Relaxed structures from a DFT study of interstitial H in amorphous In-Ga oxide (In:Ga = 1:1)

They can include metastable forms and reference structures, such as a clean host or a free molecule. Learned potentials proposed many of the starting structures, and made any amorphous part.

A periodic cell (Ga36HIn36O108, charge -1), relaxed in HSE06:
181
Lattice="13.1988 0 0 0 13.1988 0 0 0 13.1988" pbc="T T T"
O 6.405 3.512 0.093
Ga 7.446 12.296 0.096
In 7.09 7.554 0.232
In 12.363 9.667 0.181
In 4.917 10.014 0.282
Ga 10.529 12.982 0.362
Ga 6.036 1.685 0.484
Ga 5.172 4.811 0.495
O 9.12 6.93 0.527
O 1.071 3.505 0.649
O 2.443 6.165 0.599
O 3.046 9.047 0.703
O 11.787 11.707 0.866
O 1.509 11.896 1.047
In 8.88 2.973 1.22
O 12.835 1.123 1.312
O 10.903 3.556 1.372
O 6.618 9.226 1.377
In 12.627 4.832 1.506
O 5.946 6.168 1.542
O 9.883 1.011 1.613
O 4.021 11.23 1.623
O 4.804 0.999 1.714
Ga 13.15 12.561 1.738
O 0.547 9.379 1.755
O 4.03 4.101 1.858
Ga 10.231 7.496 1.886
O 10.672 9.284 1.857
Ga 2.316 10.321 1.876
O 7.101 12.267 1.9
O 7.266 1.969 2.117
O 11.966 6.877 2.054
Ga 11.613 2.133 2.276
Ga 4.025 2.378 2.598
In 2.89 5.861 2.595
O 8.263 4.249 2.884
Ga 13.165 8.014 2.882
In 5.219 12.286 2.868
O 12.887 3.552 3.144
In 8.361 0.31 3.17
Ga 6.91 9.343 3.151
O 2.44 1.775 3.334
Ga 5.88 6.331 3.405
O 1.157 6.734 3.464
O 9.647 6.909 3.534
O 12.967 12.316 3.524
O 4.209 7.115 3.579
In 10.632 10.303 3.623
Ga 6.922 3.114 3.661
O 2.405 10.132 3.73
O 9.968 12.265 3.707
Ga 1.292 3.128 3.835
O 11.258 1.56 3.923
Ga 9.296 5.186 4.031
O 6.948 7.69 3.97
O 5.546 10.245 3.951
O 5.149 2.566 4.063
O 8.537 9.777 4.147
O 2.507 4.485 4.196
O 12.516 9.084 4.253
Ga 11.478 12.997 4.527
O 8.018 1.914 4.621
O 6.115 4.874 4.558
O 4.287 12.929 4.611
In 3.996 8.976 4.696
In 0.682 10.817 4.695
O 7.052 12.501 4.654
O 10.534 4.316 5.039
In 2.548 0.758 5.22
In 8.707 7.845 5.22
O 0.829 2.266 5.456
In 11.95 2.731 5.492
In 4.258 3.79 5.512
In 1.447 6.203 5.484
O 11.603 11.078 5.471
O 8.46 5.829 5.698
In 7.668 10.838 5.782
Ga 5.659 12.981 5.801
O 2.635 7.946 5.858
O 1.435 12.417 5.883
O 11.586 0.52 6.195
O 0.042 4.668 6.201
Ga 7.736 1.879 6.43
In 12.156 9.076 6.442
Ga 6.843 5.235 6.49
O 10.254 8.384 6.479
O 3.24 2.181 6.611
O 4.978 9.54 6.625
O 5.998 1.313 6.714
Ga 9.719 4.368 6.711
O 2.884 5.029 6.702
O 5.416 6.723 6.713
O 0.837 10.074 6.717
O 8.077 3.603 6.853
O 0.204 7.405 6.868
O 7.659 8.895 6.863
O 5.511 4.114 7.121
O 6.345 11.782 7.19
O 10.989 3.062 7.321
In 1.518 3.364 7.269
O 9.123 11.334 7.251
In 11.117 12.115 7.349
Ga 1.877 8.643 7.43
O 3.77 12.548 7.382
Ga 6.012 8.268 7.484
Ga 1.894 11.655 7.491
O 8.747 0.913 7.616
Ga 3.942 6.135 7.736
In 12.367 5.762 7.774
Ga 4.701 10.951 7.83
O 10.278 5.531 8.028
O 2.943 10.198 8.138
In 4.516 1.196 8.232
In 9.428 9.368 8.193
O 11.525 10.209 8.253
Ga 10.225 1.794 8.368
O 7.248 5.595 8.38
O 2.721 7.318 8.48
In 7.848 12.438 8.697
O 0.817 4.781 8.801
O 11.297 0.388 8.912
O 1.027 2.12 8.974
Ga 5.85 4.237 8.968
O 0.961 12.139 9.033
Ga 8.828 6.12 9.067
O 4.447 2.975 9.211
O 5.857 8.205 9.322
O 4.584 5.567 9.396
O 12.453 7.013 9.458
O 9.352 7.806 9.534
O 1.09 9.091 9.482
O 6.268 0.386 9.64
O 8.256 10.529 9.71
O 4.979 10.821 9.722
Ga 1.507 0.55 9.831
O 3.355 0.573 9.948
O 9.59 2.587 9.905
In 12.817 10.496 9.947
In 1.293 6.986 9.986
Ga 0.711 3.619 10.202
H 11.932 6.602 10.187
In 2.945 9.828 10.246
O 6.761 3.446 10.425
O 8.9 13.121 10.411
Ga 10.738 0.034 10.623
In 6.601 9.649 10.652
O 11.151 11.451 10.733
In 7.785 1.628 10.778
O 8.82 5.492 10.831
In 4.915 6.945 10.84
In 4.847 12.64 11.028
In 3.968 2.651 11.138
O 12.405 3.176 11.182
In 10.475 3.966 11.198
O 2.949 7.845 11.221
O 1.935 2.95 11.44
O 1.071 5.433 11.414
O 11.31 5.915 11.502
In 9.523 10.427 11.515
O 1.012 0.295 11.638
In 9.739 7.341 11.673
O 3.22 11.291 11.73
Ga 7.436 4.493 11.792
O 8.136 8.819 11.922
O 0.467 10.553 11.885
O 10.97 9.004 12.005
O 6.342 5.97 12.136
O 5.455 8.552 12.107
O 11.214 0.823 12.194
O 4.87 1.203 12.217
O 3.962 4.508 12.268
O 6.181 11.369 12.266
O 8.874 3.447 12.433
Ga 1.587 11.895 12.388
Ga 12.839 6.103 12.546
O 0.348 7.832 12.522
In 0.147 1.964 12.645
Ga 2.148 4.521 12.743
O 7.451 0.872 12.761
Ga 2.132 7.802 12.972
O 9.179 11.783 13.049
